Relaxed structures from a DFT study of Mo at the Σ5 (310)[001] symmetric tilt grain boundary in fcc Rh

They can include metastable forms and reference structures, such as a clean host or a free molecule. Learned potentials proposed many of the starting structures, and made any amorphous part.

A periodic cell (MoRh151), relaxed in r2SCAN with the first 24 atoms held:
152
Lattice="7.6012 6.0093 0 -7.6012 6.0093 0 0 0 23.541" pbc="T T T"
Rh -1.9 2.79 0.584
Rh 1.9 2.79 0.584
Rh -1.9 8.799 0.584
Rh 1.9 8.799 0.584
Rh 0 0.885 0.99
Rh -3.801 6.894 0.99
Rh 0 6.894 0.99
Rh 3.801 6.894 0.99
Rh -5.701 5.105 1.767
Rh -1.9 5.105 1.767
Rh 1.9 5.105 1.767
Rh 5.701 5.105 1.767
Rh -1.9 2.1 21.774
Rh 1.9 2.1 21.774
Rh -1.9 8.109 21.774
Rh 1.9 8.109 21.774
Rh -3.8 3.89 22.551
Rh 0 3.889 22.551
Rh 3.8 3.89 22.551
Rh 0 9.899 22.551
Rh -5.701 5.795 22.957
Rh -1.9 5.795 22.957
Rh 1.9 5.794 22.957
Rh 5.701 5.795 22.957
Rh -3.801 3.299 2.266
Rh 0.001 3.303 2.263
Rh 3.801 3.297 2.269
Rh -0.001 9.311 2.263
Rh -1.895 1.504 2.854
Rh 1.9 1.503 2.856
Rh -1.897 7.512 2.856
Rh 1.896 7.513 2.854
Rh -3.801 5.698 3.485
Rh 0.001 5.692 3.486
Rh 3.8 5.71 3.463
Rh -0.002 11.702 3.486
Rh -1.901 3.893 4.11
Rh 1.902 3.893 4.114
Rh -1.903 9.902 4.114
Rh 1.9 9.902 4.109
Rh -0.011 2.094 4.672
Rh -3.8 8.105 4.686
Rh 0.012 8.104 4.672
Rh 3.801 8.1 4.687
Rh -5.701 6.317 5.266
Rh -1.902 6.317 5.266
Rh 1.902 6.311 5.267
Rh 5.698 6.31 5.266
Rh -3.802 4.487 5.879
Rh 0.001 4.509 5.89
Rh 3.799 4.486 5.901
Rh -0.004 10.518 5.89
Rh -1.898 2.692 6.508
Rh 1.911 2.702 6.515
Rh -1.914 8.711 6.516
Rh 1.893 8.702 6.508
Rh 0.014 0.917 7.084
Rh -3.805 6.929 7.093
Rh -0.02 6.926 7.083
Rh 3.797 6.914 7.083
Rh -5.706 5.122 7.66
Rh -1.9 5.122 7.661
Rh 1.919 5.104 7.663
Rh 5.678 5.104 7.664
Rh -3.803 3.313 8.289
Rh -0.004 3.315 8.287
Rh -0.001 9.325 8.287
Mo 3.797 3.312 8.358
Rh 1.912 1.515 8.912
Rh -1.919 7.524 8.912
Rh 1.899 7.508 8.919
Rh 5.696 7.508 8.92
Rh -3.803 5.708 9.509
Rh 0.014 5.71 9.51
Rh 3.798 5.704 9.494
Rh -0.02 11.719 9.51
Rh -1.898 3.911 10
Rh 1.885 3.912 10.013
Rh -1.891 9.92 10.013
Rh 1.893 9.92 10
Rh -0.005 2.11 10.781
Rh -3.802 8.137 10.761
Rh 0.001 8.119 10.78
Rh 3.798 8.179 10.815
Rh -5.709 6.222 11.187
Rh -1.898 6.222 11.187
Rh 1.906 6.238 11.191
Rh 5.689 6.238 11.191
Rh -1.898 3.221 12.358
Rh 1.898 3.206 12.366
Rh -1.905 9.215 12.367
Rh 1.89 9.231 12.358
Rh -3.807 5.119 12.753
Rh 0.001 5.115 12.755
Rh 3.794 5.115 12.765
Rh -0.015 11.124 12.755
Rh -5.707 6.904 13.54
Rh -1.905 6.904 13.54
Rh 1.898 6.91 13.543
Rh 5.693 6.91 13.543
Rh -0.005 2.704 14.042
Rh -3.805 8.714 14.046
Rh -0.003 8.712 14.043
Rh 3.797 8.715 14.038
Rh -1.903 4.501 14.625
Rh 1.896 4.501 14.625
Rh 5.695 4.502 14.625
Rh 1.893 10.51 14.624
Rh -0.005 0.307 15.254
Rh -3.804 6.313 15.254
Rh -0.002 6.316 15.255
Rh 3.797 6.317 15.256
Rh -1.903 2.112 15.884
Rh 1.899 2.111 15.883
Rh -1.902 8.12 15.883
Rh 1.9 8.122 15.884
Rh -3.803 3.908 16.457
Rh -0.002 3.908 16.459
Rh 3.798 3.908 16.46
Rh -0.002 9.917 16.459
Rh -5.705 5.699 17.035
Rh -1.904 5.699 17.035
Rh 1.897 5.699 17.036
Rh 5.698 5.698 17.036
Rh -0.003 1.499 17.657
Rh -3.803 7.508 17.657
Rh -0.002 7.508 17.657
Rh 3.798 7.509 17.658
Rh -1.902 3.309 18.28
Rh 1.899 3.309 18.28
Rh -1.902 9.318 18.28
Rh 1.899 9.319 18.28
Rh -3.803 5.1 18.856
Rh -0.003 5.1 18.856
Rh 3.798 5.1 18.857
Rh -0.003 11.109 18.856
Rh -5.705 6.896 19.431
Rh -1.904 6.896 19.431
Rh 1.897 6.896 19.432
Rh 5.697 6.896 19.432
Rh -0.002 2.692 20.059
Rh -3.803 8.701 20.06
Rh -0.002 8.701 20.059
Rh 3.799 8.701 20.06
Rh -5.701 4.507 20.689
Rh -1.901 4.507 20.689
Rh 1.9 4.507 20.689
Rh 5.701 4.507 20.689
Rh -0.001 0.293 21.274
Rh -3.801 6.303 21.274
Rh -0.001 6.303 21.275
Rh 3.8 6.304 21.275

A periodic cell (MoRh151), relaxed in r2SCAN with the first 24 atoms held:
152
Lattice="7.6012 6.0093 0 -7.6012 6.0093 0 0 0 23.541" pbc="T T T"
Rh -1.9 2.79 0.584
Rh 1.9 2.79 0.584
Rh -1.9 8.799 0.584
Rh 1.9 8.799 0.584
Rh 0 0.885 0.99
Rh -3.801 6.894 0.99
Rh 0 6.894 0.99
Rh 3.801 6.894 0.99
Rh -5.701 5.105 1.767
Rh -1.9 5.105 1.767
Rh 1.9 5.105 1.767
Rh 5.701 5.105 1.767
Rh -1.9 2.1 21.774
Rh 1.9 2.1 21.774
Rh -1.9 8.109 21.774
Rh 1.9 8.109 21.774
Rh -3.8 3.89 22.551
Rh 0 3.889 22.551
Rh 3.8 3.89 22.551
Rh 0 9.899 22.551
Rh -5.701 5.795 22.957
Rh -1.9 5.795 22.957
Rh 1.9 5.794 22.957
Rh 5.701 5.795 22.957
Rh -3.801 3.302 2.266
Rh 0 3.299 2.268
Rh 3.801 3.299 2.267
Rh 0.001 9.308 2.268
Rh -1.901 1.503 2.855
Rh 1.9 1.504 2.853
Rh -1.898 7.514 2.853
Rh 1.903 7.512 2.855
Rh -3.802 5.699 3.481
Rh 0.002 5.701 3.48
Rh 3.8 5.698 3.487
Rh -0.005 11.71 3.481
Rh -1.899 3.896 4.11
Rh 1.899 3.895 4.114
Rh -1.9 9.905 4.114
Rh 1.897 9.905 4.111
Rh -0.004 2.096 4.69
Rh -3.8 8.107 4.687
Rh 0.004 8.106 4.691
Rh 3.8 8.12 4.668
Rh -5.705 6.317 5.261
Rh -1.899 6.317 5.261
Rh 1.907 6.319 5.271
Rh 5.692 6.319 5.272
Rh -3.802 4.505 5.886
Rh -0.011 4.506 5.876
Rh 3.799 4.507 5.887
Rh 0.007 10.516 5.877
Rh -1.908 2.696 6.507
Rh 1.899 2.699 6.507
Rh -1.905 8.708 6.507
Rh 1.902 8.705 6.508
Rh -0.004 0.912 7.088
Rh -3.804 6.898 7.074
Rh -0.003 6.922 7.088
Rh 3.797 6.897 7.136
Rh -5.711 5.117 7.661
Rh -1.897 5.117 7.66
Rh 1.91 5.126 7.67
Rh 5.684 5.126 7.671
Rh -3.804 3.323 8.291
Rh 0.014 3.332 8.285
Rh 3.797 3.326 8.29
Rh -0.02 9.341 8.286
Rh 1.899 1.51 8.916
Rh -1.908 7.519 8.917
Rh 1.911 7.502 8.921
Rh 5.682 7.502 8.92
Rh -3.804 5.719 9.503
Rh -0.002 5.719 9.507
Rh -0.005 11.729 9.507
Mo 3.797 5.742 9.578
Rh -1.893 3.913 10.004
Rh 1.919 3.928 10.01
Rh -1.928 9.939 10.011
Rh 1.887 9.923 10.005
Rh -0.012 2.112 10.777
Rh -3.803 8.137 10.78
Rh 0.008 8.123 10.776
Rh 3.797 8.144 10.775
Rh -5.706 6.23 11.187
Rh -1.902 6.229 11.188
Rh 1.876 6.25 11.194
Rh 5.719 6.25 11.194
Rh -1.897 3.204 12.357
Rh 1.892 3.205 12.357
Rh -1.899 9.213 12.357
Rh 1.892 9.214 12.357
Rh 3.795 5.107 12.721
Rh -3.807 5.109 12.75
Rh -0.009 5.099 12.764
Rh -0.003 11.106 12.762
Rh -5.706 6.899 13.541
Rh -1.905 6.898 13.542
Rh 1.901 6.899 13.555
Rh 5.691 6.899 13.555
Rh -0.003 2.693 14.043
Rh -3.804 8.705 14.037
Rh -0.005 8.701 14.043
Rh 3.797 8.708 14.039
Rh -1.905 4.493 14.624
Rh 1.9 4.492 14.62
Rh -1.909 10.502 14.62
Rh 1.896 10.502 14.624
Rh -0.003 0.298 15.255
Rh -3.804 6.309 15.253
Rh -0.002 6.307 15.256
Rh 3.798 6.31 15.258
Rh -1.901 2.108 15.887
Rh 1.901 2.106 15.883
Rh -1.902 8.114 15.883
Rh 1.9 8.117 15.887
Rh -3.803 3.903 16.458
Rh -0.002 3.902 16.458
Rh 3.799 3.902 16.457
Rh -0.002 9.911 16.458
Rh -5.704 5.693 17.035
Rh -1.903 5.693 17.035
Rh 1.897 5.693 17.035
Rh 5.698 5.693 17.034
Rh -0.001 1.495 17.658
Rh -3.803 7.504 17.657
Rh -0.003 7.504 17.658
Rh 3.799 7.504 17.66
Rh -1.901 3.305 18.28
Rh 1.899 3.305 18.279
Rh -1.901 9.314 18.279
Rh 1.898 9.315 18.28
Rh -3.803 5.097 18.857
Rh -0.003 5.097 18.857
Rh 3.798 5.096 18.855
Rh -0.003 11.106 18.857
Rh -5.704 6.893 19.432
Rh -1.904 6.893 19.431
Rh 1.897 6.893 19.432
Rh 5.698 6.893 19.432
Rh -0.002 2.689 20.06
Rh -3.803 8.698 20.059
Rh -0.002 8.699 20.06
Rh 3.799 8.698 20.058
Rh -1.901 4.505 20.689
Rh 1.9 4.505 20.688
Rh -1.901 10.515 20.689
Rh 1.901 10.515 20.689
Rh 0 0.292 21.274
Rh -3.801 6.302 21.275
Rh -0.001 6.301 21.274
Rh 3.8 6.301 21.274

A periodic cell (MoRh151), relaxed in r2SCAN with the first 24 atoms held:
152
Lattice="7.6012 6.0093 0 -7.6012 6.0093 0 0 0 23.541" pbc="T T T"
Rh -1.9 2.79 0.584
Rh 1.9 2.79 0.584
Rh -1.9 8.799 0.584
Rh 1.9 8.799 0.584
Rh 0 0.885 0.99
Rh -3.801 6.894 0.99
Rh 0 6.894 0.99
Rh 3.801 6.894 0.99
Rh -5.701 5.105 1.767
Rh -1.9 5.105 1.767
Rh 1.9 5.105 1.767
Rh 5.701 5.105 1.767
Rh -1.9 2.1 21.774
Rh 1.9 2.1 21.774
Rh -1.9 8.109 21.774
Rh 1.9 8.109 21.774
Rh -3.8 3.89 22.551
Rh 0 3.889 22.551
Rh 3.8 3.89 22.551
Rh 0 9.899 22.551
Rh -5.701 5.795 22.957
Rh -1.9 5.795 22.957
Rh 1.9 5.794 22.957
Rh 5.701 5.795 22.957
Rh -3.801 3.296 2.267
Rh 0 3.297 2.267
Rh 3.801 3.297 2.265
Rh 0 9.306 2.265
Rh -1.899 1.503 2.853
Rh -5.698 7.511 2.851
Rh -1.899 7.51 2.853
Rh 1.9 7.51 2.851
Rh -3.803 5.693 3.484
Rh 0.001 5.694 3.484
Rh 3.799 5.692 3.48
Rh -0.001 11.702 3.481
Rh -1.901 3.89 4.113
Rh 1.902 3.885 4.112
Rh -1.901 9.906 4.098
Rh 1.897 9.893 4.111
Rh -0.001 2.092 4.686
Rh -3.8 8.099 4.688
Rh 0 8.099 4.688
Rh 3.801 8.101 4.685
Rh -5.716 6.304 5.247
Rh 1.914 6.305 5.248
Rh -1.901 6.308 5.259
Rh 5.7 6.304 5.262
Rh -3.802 4.5 5.887
Rh -0.004 4.5 5.887
Rh 3.799 4.492 5.889
Rh -0.002 10.502 5.889
Rh -1.903 2.672 6.5
Rh 1.899 2.69 6.509
Rh -1.902 8.681 6.512
Rh 1.896 8.699 6.509
Rh 0.001 0.891 7.084
Rh -3.792 6.91 7.097
Rh -0.016 6.91 7.097
Rh 3.793 6.9 7.084
Rh -5.691 5.12 7.655
Rh -1.904 5.129 7.669
Rh 1.884 5.119 7.655
Rh 5.698 5.105 7.659
Rh -3.811 3.304 8.286
Rh 0.003 3.304 8.286
Rh 3.816 3.287 8.298
Rh -0.02 9.296 8.297
Rh -5.71 7.494 8.919
Mo -1.903 7.492 8.944
Rh 1.9 7.494 8.919
Rh 5.697 7.499 8.916
Rh -3.791 5.715 9.493
Rh -0.017 5.714 9.494
Rh 3.802 5.7 9.501
Rh -0.007 11.71 9.502
Rh -1.904 3.89 9.994
Rh 1.923 3.883 10.004
Rh -1.902 9.906 9.993
Rh 1.872 9.893 10.004
Rh 0.005 2.116 10.783
Rh -3.789 8.08 10.769
Rh -0.016 8.08 10.769
Rh 3.791 8.125 10.783
Rh -5.711 6.204 11.184
Rh -1.904 6.186 11.196
Rh 1.904 6.202 11.184
Rh 5.697 6.237 11.196
Rh -1.904 3.228 12.353
Rh 1.884 3.239 12.361
Rh -1.904 9.233 12.351
Rh 1.909 9.248 12.361
Rh -3.808 5.136 12.77
Rh -0.007 5.137 12.77
Rh 3.797 5.128 12.764
Rh -0.011 11.137 12.764
Rh -5.707 6.923 13.533
Rh -1.905 6.923 13.543
Rh 1.898 6.924 13.533
Rh 5.696 6.924 13.544
Rh -0.008 2.72 14.044
Rh -3.808 8.727 14.033
Rh 0 8.728 14.034
Rh 3.801 8.729 14.044
Rh -5.707 4.517 14.63
Rh -1.905 4.514 14.627
Rh 1.896 4.517 14.63
Rh 5.697 4.51 14.625
Rh -0.004 0.319 15.254
Rh -3.804 6.329 15.253
Rh -0.003 6.329 15.253
Rh 3.798 6.328 15.254
Rh -1.902 2.124 15.886
Rh 1.899 2.122 15.881
Rh -1.902 8.136 15.885
Rh 1.899 8.132 15.881
Rh -3.803 3.918 16.46
Rh -0.002 3.918 16.46
Rh 3.798 3.917 16.457
Rh -0.002 9.926 16.457
Rh -5.704 5.709 17.036
Rh -1.904 5.709 17.035
Rh 1.896 5.709 17.035
Rh 5.697 5.707 17.034
Rh -0.002 1.507 17.657
Rh -3.803 7.517 17.657
Rh -0.002 7.517 17.657
Rh 3.798 7.516 17.658
Rh -1.902 3.316 18.281
Rh 1.899 3.316 18.279
Rh -1.902 9.325 18.279
Rh 1.899 9.325 18.279
Rh -3.803 5.106 18.857
Rh -0.003 5.106 18.857
Rh 3.798 5.106 18.856
Rh -0.003 11.115 18.856
Rh -5.704 6.901 19.431
Rh -1.904 6.901 19.431
Rh 1.896 6.901 19.431
Rh 5.697 6.9 19.431
Rh -0.002 2.696 20.06
Rh -3.803 8.705 20.06
Rh -0.002 8.705 20.06
Rh 3.799 8.705 20.06
Rh -5.701 4.509 20.689
Rh -1.901 4.51 20.689
Rh 1.9 4.51 20.688
Rh 5.701 4.509 20.688
Rh -0.001 0.296 21.273
Rh -3.801 6.306 21.274
Rh -0.001 6.305 21.274
Rh 3.8 6.305 21.274

A periodic cell (MoRh151), relaxed in r2SCAN with the first 24 atoms held:
152
Lattice="7.6012 6.0093 0 -7.6012 6.0093 0 0 0 23.541" pbc="T T T"
Rh -1.9 2.79 0.584
Rh 1.9 2.79 0.584
Rh -1.9 8.799 0.584
Rh 1.9 8.799 0.584
Rh 0 0.885 0.99
Rh -3.801 6.894 0.99
Rh 0 6.894 0.99
Rh 3.801 6.894 0.99
Rh -5.701 5.105 1.767
Rh -1.9 5.105 1.767
Rh 1.9 5.105 1.767
Rh 5.701 5.105 1.767
Rh -1.9 2.1 21.774
Rh 1.9 2.1 21.774
Rh -1.9 8.109 21.774
Rh 1.9 8.109 21.774
Rh -3.8 3.89 22.551
Rh 0 3.889 22.551
Rh 3.8 3.89 22.551
Rh 0 9.899 22.551
Rh -5.701 5.795 22.957
Rh -1.9 5.795 22.957
Rh 1.9 5.794 22.957
Rh 5.701 5.795 22.957
Rh -3.8 3.298 2.265
Rh -0.001 3.298 2.265
Rh 3.801 3.297 2.266
Rh 0 9.307 2.266
Rh -1.899 1.504 2.86
Rh -5.7 7.51 2.853
Rh -1.899 7.509 2.854
Rh 1.902 7.509 2.853
Rh -3.803 5.695 3.481
Rh 0.001 5.695 3.482
Rh 3.802 5.693 3.482
Rh -0.002 11.702 3.482
Rh -1.901 3.895 4.109
Rh 1.902 3.89 4.107
Rh -1.901 9.896 4.113
Rh 1.898 9.899 4.107
Rh -0.001 2.093 4.683
Rh -3.802 8.102 4.69
Rh 0.002 8.103 4.69
Rh 3.802 8.102 4.683
Rh -5.705 6.305 5.266
Rh -1.901 6.314 5.266
Rh 1.902 6.306 5.266
Rh 5.7 6.316 5.252
Rh -3.805 4.503 5.884
Rh 0.001 4.503 5.884
Rh 3.799 4.497 5.891
Rh -0.002 10.506 5.891
Rh -1.903 2.687 6.505
Rh 1.88 2.684 6.483
Rh -1.903 8.698 6.508
Rh 1.917 8.693 6.484
Rh -0.002 0.896 7.086
Rh -3.806 6.912 7.086
Rh -0.002 6.912 7.086
Rh 3.795 6.905 7.087
Rh -1.903 5.095 7.649
Rh -5.709 5.11 7.664
Rh 1.903 5.109 7.664
Rh 5.698 5.105 7.673
Rh -3.811 3.303 8.286
Rh 0.005 3.304 8.286
Rh 3.828 3.312 8.327
Rh -0.034 9.322 8.327
Rh -5.682 7.518 8.912
Rh -1.905 7.504 8.925
Rh 1.874 7.517 8.912
Rh 5.697 7.502 8.915
Rh -3.809 5.703 9.499
Rh 0.002 5.703 9.501
Rh 3.815 5.701 9.515
Rh -0.02 11.711 9.515
Rh -1.903 3.895 9.994
Rh 1.898 3.902 10.008
Mo -1.902 9.909 10.018
Rh 1.895 9.911 10.008
Rh 0.007 2.117 10.776
Rh -3.779 8.123 10.795
Rh -0.026 8.123 10.793
Rh 3.79 8.127 10.776
Rh -5.715 6.216 11.187
Rh -1.904 6.207 11.183
Rh 1.909 6.216 11.187
Rh 5.697 6.234 11.193
Rh -1.904 3.223 12.352
Rh 1.894 3.218 12.357
Rh 1.9 9.227 12.356
Rh -1.905 9.267 12.357
Rh -3.81 5.124 12.758
Rh -0.005 5.125 12.758
Rh 3.787 5.13 12.767
Rh 0 11.139 12.766
Rh -5.704 6.915 13.537
Rh -1.905 6.918 13.528
Rh 1.893 6.915 13.537
Rh 5.696 6.917 13.551
Rh -0.005 2.715 14.04
Rh -3.806 8.722 14.036
Rh -0.003 8.722 14.036
Rh 3.798 8.724 14.039
Rh -5.706 4.51 14.624
Rh -1.905 4.507 14.625
Rh 1.896 4.51 14.624
Rh 5.697 4.518 14.635
Rh -3.8 6.325 15.249
Rh -0.006 6.325 15.249
Rh 0 0.315 15.255
Rh 3.795 6.324 15.255
Rh -1.902 2.123 15.885
Rh 1.899 2.119 15.882
Rh -1.902 8.129 15.878
Rh 1.899 8.128 15.882
Rh -3.803 3.915 16.457
Rh -0.001 3.915 16.458
Rh 3.799 3.914 16.457
Rh -0.002 9.923 16.457
Rh -5.703 5.704 17.034
Rh -1.904 5.706 17.033
Rh 1.895 5.705 17.033
Rh 5.697 5.708 17.038
Rh -0.001 1.505 17.657
Rh -3.803 7.514 17.655
Rh -0.003 7.514 17.655
Rh 3.797 7.514 17.657
Rh -1.902 3.314 18.28
Rh 1.899 3.314 18.28
Rh -1.902 9.323 18.278
Rh 1.899 9.323 18.28
Rh -3.803 5.104 18.856
Rh -0.003 5.104 18.856
Rh 3.797 5.105 18.856
Rh -0.002 11.114 18.856
Rh -5.704 6.899 19.43
Rh -1.904 6.899 19.43
Rh 1.895 6.899 19.43
Rh 5.697 6.899 19.43
Rh -0.002 2.694 20.06
Rh -3.802 8.704 20.059
Rh -0.002 8.704 20.059
Rh 3.799 8.704 20.06
Rh -5.701 4.509 20.688
Rh -1.9 4.509 20.689
Rh 1.9 4.509 20.688
Rh 5.7 4.509 20.688
Rh -0.001 0.295 21.273
Rh -3.801 6.305 21.274
Rh -0.001 6.305 21.274
Rh 3.8 6.304 21.273

A periodic cell (MoRh151), relaxed in r2SCAN with the first 24 atoms held:
152
Lattice="7.6012 6.0093 0 -7.6012 6.0093 0 0 0 23.541" pbc="T T T"
Rh -1.9 2.79 0.584
Rh 1.9 2.79 0.584
Rh -1.9 8.799 0.584
Rh 1.9 8.799 0.584
Rh 0 0.885 0.99
Rh -3.801 6.894 0.99
Rh 0 6.894 0.99
Rh 3.801 6.894 0.99
Rh -5.701 5.105 1.767
Rh -1.9 5.105 1.767
Rh 1.9 5.105 1.767
Rh 5.701 5.105 1.767
Rh -1.9 2.1 21.774
Rh 1.9 2.1 21.774
Rh -1.9 8.109 21.774
Rh 1.9 8.109 21.774
Rh -3.8 3.89 22.551
Rh 0 3.889 22.551
Rh 3.8 3.89 22.551
Rh 0 9.899 22.551
Rh -5.701 5.795 22.957
Rh -1.9 5.795 22.957
Rh 1.9 5.794 22.957
Rh 5.701 5.795 22.957
Rh -3.801 3.303 2.267
Rh 0.001 3.303 2.263
Rh 3.801 3.303 2.267
Rh -0.001 9.312 2.263
Rh -1.897 1.509 2.851
Rh 1.902 1.506 2.853
Rh -1.9 7.515 2.853
Rh 1.899 7.518 2.851
Rh -3.801 5.7 3.483
Rh -0.002 5.702 3.482
Rh 3.8 5.708 3.477
Rh 0 11.711 3.482
Rh -1.899 3.898 4.11
Rh 1.9 3.898 4.11
Rh -1.901 9.907 4.111
Rh 1.898 9.907 4.11
Rh 0.003 2.105 4.683
Rh -3.801 8.113 4.687
Rh -0.003 8.114 4.684
Rh 3.8 8.114 4.683
Rh -5.702 6.324 5.266
Rh -1.901 6.324 5.266
Rh 1.898 6.323 5.258
Rh 5.702 6.323 5.258
Rh -3.802 4.514 5.889
Rh 0 4.513 5.888
Rh 3.799 4.527 5.867
Rh -0.003 10.521 5.888
Rh -1.903 2.706 6.503
Rh 1.901 2.708 6.51
Rh -1.907 8.717 6.511
Rh 1.897 8.716 6.503
Rh -0.013 0.914 7.07
Rh -3.804 6.926 7.08
Rh 0.006 6.923 7.07
Rh 3.797 6.915 7.078
Rh -5.697 5.134 7.663
Rh -1.91 5.134 7.663
Rh 1.905 5.124 7.66
Rh 5.691 5.124 7.659
Rh -3.804 3.299 8.277
Rh -0.005 3.332 8.289
Rh 3.797 3.303 8.336
Rh -0.001 9.341 8.29
Rh -1.901 1.509 8.913
Rh 1.909 1.525 8.929
Rh -1.919 7.534 8.93
Rh 1.892 7.519 8.912
Rh -0.017 5.748 9.487
Rh 3.797 5.73 9.511
Rh -3.804 5.755 9.528
Rh 0.01 11.757 9.487
Rh -1.914 3.925 10.001
Rh 1.901 3.923 10.009
Rh -1.908 9.933 10.009
Rh 1.907 9.935 10.002
Rh -0.007 2.148 10.769
Mo -3.802 8.109 10.771
Rh 3.799 8.139 10.771
Rh 0.002 8.158 10.768
Rh -5.713 6.248 11.197
Rh -1.894 6.246 11.196
Rh 1.886 6.24 11.186
Rh 5.709 6.24 11.185
Rh -1.904 3.206 12.356
Rh 1.894 3.179 12.358
Rh -1.902 9.188 12.358
Rh 1.898 9.214 12.356
Rh 3.795 5.083 12.735
Rh -3.808 5.112 12.754
Rh -0.003 5.101 12.767
Rh -0.011 11.11 12.765
Rh 1.898 6.893 13.543
Rh 5.693 6.894 13.542
Rh -5.707 6.886 13.563
Rh -1.904 6.885 13.563
Rh -0.008 2.688 14.048
Rh -3.805 8.686 14.031
Rh 0 8.697 14.048
Rh 3.797 8.701 14.041
Rh -1.905 4.484 14.628
Rh 1.902 4.484 14.622
Rh -1.91 10.494 14.622
Rh 1.894 10.493 14.627
Rh -0.007 0.292 15.257
Rh -3.803 6.302 15.265
Rh 0.001 6.3 15.257
Rh 3.797 6.301 15.251
Rh -1.903 2.098 15.886
Rh 1.9 2.102 15.89
Rh -1.902 8.112 15.889
Rh 1.901 8.108 15.886
Rh -3.803 3.896 16.46
Rh 0 3.897 16.459
Rh 3.799 3.898 16.456
Rh -0.004 9.905 16.459
Rh -5.707 5.688 17.037
Rh -1.902 5.688 17.037
Rh 1.899 5.688 17.037
Rh 5.696 5.687 17.037
Rh -0.004 1.491 17.659
Rh -3.803 7.502 17.661
Rh -0.001 7.5 17.66
Rh 3.798 7.499 17.656
Rh -1.901 3.302 18.281
Rh 1.899 3.301 18.281
Rh -1.901 9.311 18.281
Rh 1.899 9.311 18.282
Rh -3.803 5.094 18.857
Rh -0.002 5.094 18.858
Rh 3.798 5.093 18.859
Rh -0.004 11.103 18.858
Rh -5.705 6.89 19.432
Rh -1.904 6.89 19.433
Rh 1.897 6.89 19.432
Rh 5.697 6.89 19.432
Rh -0.002 2.688 20.061
Rh -3.802 8.697 20.061
Rh -0.001 8.697 20.061
Rh 3.799 8.696 20.059
Rh -1.901 4.504 20.689
Rh 1.901 4.504 20.69
Rh -1.901 10.514 20.69
Rh 1.9 10.514 20.689
Rh 0 0.291 21.275
Rh -3.801 6.301 21.274
Rh -0.001 6.301 21.276
Rh 3.8 6.299 21.273
